Relaxed surfaces of ZrFe2Si2 (I4/mmm)

Miller indices refer to the conventional cell with roughly a = 3.8 Å, c = 9.2 Å. A slab's termination, or an adsorbate's site, needn't be the most stable one. Unless it was free, the lattice is the bulk crystal's, which may come from another functional.

A (001) slab (4 Fe, 4 Si and 2 Zr atoms), relaxed in RPBE with the first 6 atoms held:
10
Lattice="3.8683 0 0 0 3.8683 0 0 0 23.1948" pbc="T T F"
Zr 1.934 1.934 6.749
Si 0 0 7.305
Fe 1.934 0 8.599
Fe 0 1.934 8.599
Si 1.934 1.934 9.746
Zr 0 0 10.949
Si 1.934 1.934 12.172
Fe 1.934 0 13.316
Fe 0 1.934 13.316
Si 0 0 14.425

A (001) slab (4 Fe, 4 Si and 2 Zr atoms), relaxed in RPBE with the first 6 atoms held:
10
Lattice="3.8683 0 0 0 3.8683 0 0 0 23.1948" pbc="T T F"
Si 0 0 6.284
Fe 1.934 0 7.391
Fe 0 1.934 7.391
Si 1.934 1.934 8.543
Zr 0 0 9.746
Si 1.934 1.934 10.949
Fe 1.934 0 12.151
Fe 0 1.934 12.151
Si 0 0 13.441
Zr 1.934 1.934 13.987

A (001) slab with H added as an adsorbate (8 Fe, 1 H, 8 Si and 4 Zr atoms), relaxed in RPBE with the first 12 atoms held:
21
Lattice="3.8683 3.8683 0 -3.8683 3.8683 0 0 0 23.1948" pbc="T T F"
Zr -1.934 1.934 6.749
Zr 1.934 1.934 6.749
Si 0 0 7.305
Si 0 3.868 7.305
Fe 0 1.934 8.599
Fe -1.934 3.868 8.599
Fe 1.934 3.868 8.599
Fe 0 5.802 8.599
Si -1.934 1.934 9.746
Si 1.934 1.934 9.746
Zr 0 0 10.949
Zr 0 3.868 10.949
Si -1.934 1.934 12.187
Si 1.934 1.934 12.187
Fe 0 1.873 13.349
Fe -1.995 3.868 13.349
Fe 1.995 3.868 13.349
Fe 0 5.864 13.349
Si 0 3.868 14.342
Si 0 0 14.702
H 0 0 16.213

A (001) slab with H added as an adsorbate (8 Fe, 1 H, 8 Si and 4 Zr atoms), relaxed in RPBE with the first 12 atoms held:
21
Lattice="3.8683 3.8683 0 -3.8683 3.8683 0 0 0 23.1948" pbc="T T F"
Zr -1.934 1.934 6.749
Zr 1.934 1.934 6.749
Si 0 0 7.305
Si 0 3.868 7.305
Fe 0 1.934 8.599
Fe -1.934 3.868 8.599
Fe 1.934 3.868 8.599
Fe 0 5.802 8.599
Si -1.934 1.934 9.746
Si 1.934 1.934 9.746
Zr 0 0 10.949
Zr 0 3.868 10.949
Si 1.925 1.925 12.163
Si -1.911 1.957 12.168
Fe 1.934 3.883 13.277
Fe 0.015 5.802 13.277
Fe 0.006 1.916 13.378
Fe -1.952 3.874 13.378
H 1.183 1.183 14.373
Si 0.016 3.884 14.402
Si 3.779 3.779 14.473

A (001) slab with H added as an adsorbate (8 Fe, 1 H, 8 Si and 4 Zr atoms), relaxed in RPBE with the first 12 atoms held:
21
Lattice="3.8683 3.8683 0 -3.8683 3.8683 0 0 0 23.1948" pbc="T T F"
Si 0 0 6.284
Si 0 3.868 6.284
Fe 0 1.934 7.391
Fe -1.934 3.868 7.391
Fe 1.934 3.868 7.391
Fe 0 5.802 7.391
Si -1.934 1.934 8.543
Si 1.934 1.934 8.543
Zr 0 0 9.746
Zr 0 3.868 9.746
Si -1.934 1.934 10.949
Si 1.934 1.934 10.949
Fe 0 1.934 12.146
Fe 1.934 3.868 12.062
Fe 0 5.802 12.146
Fe -1.934 3.868 12.197
Si 0.122 3.868 13.361
Si 3.746 3.868 13.361
Zr -1.934 2.17 14.072
Zr -1.934 5.566 14.072
H -1.934 3.868 15.349
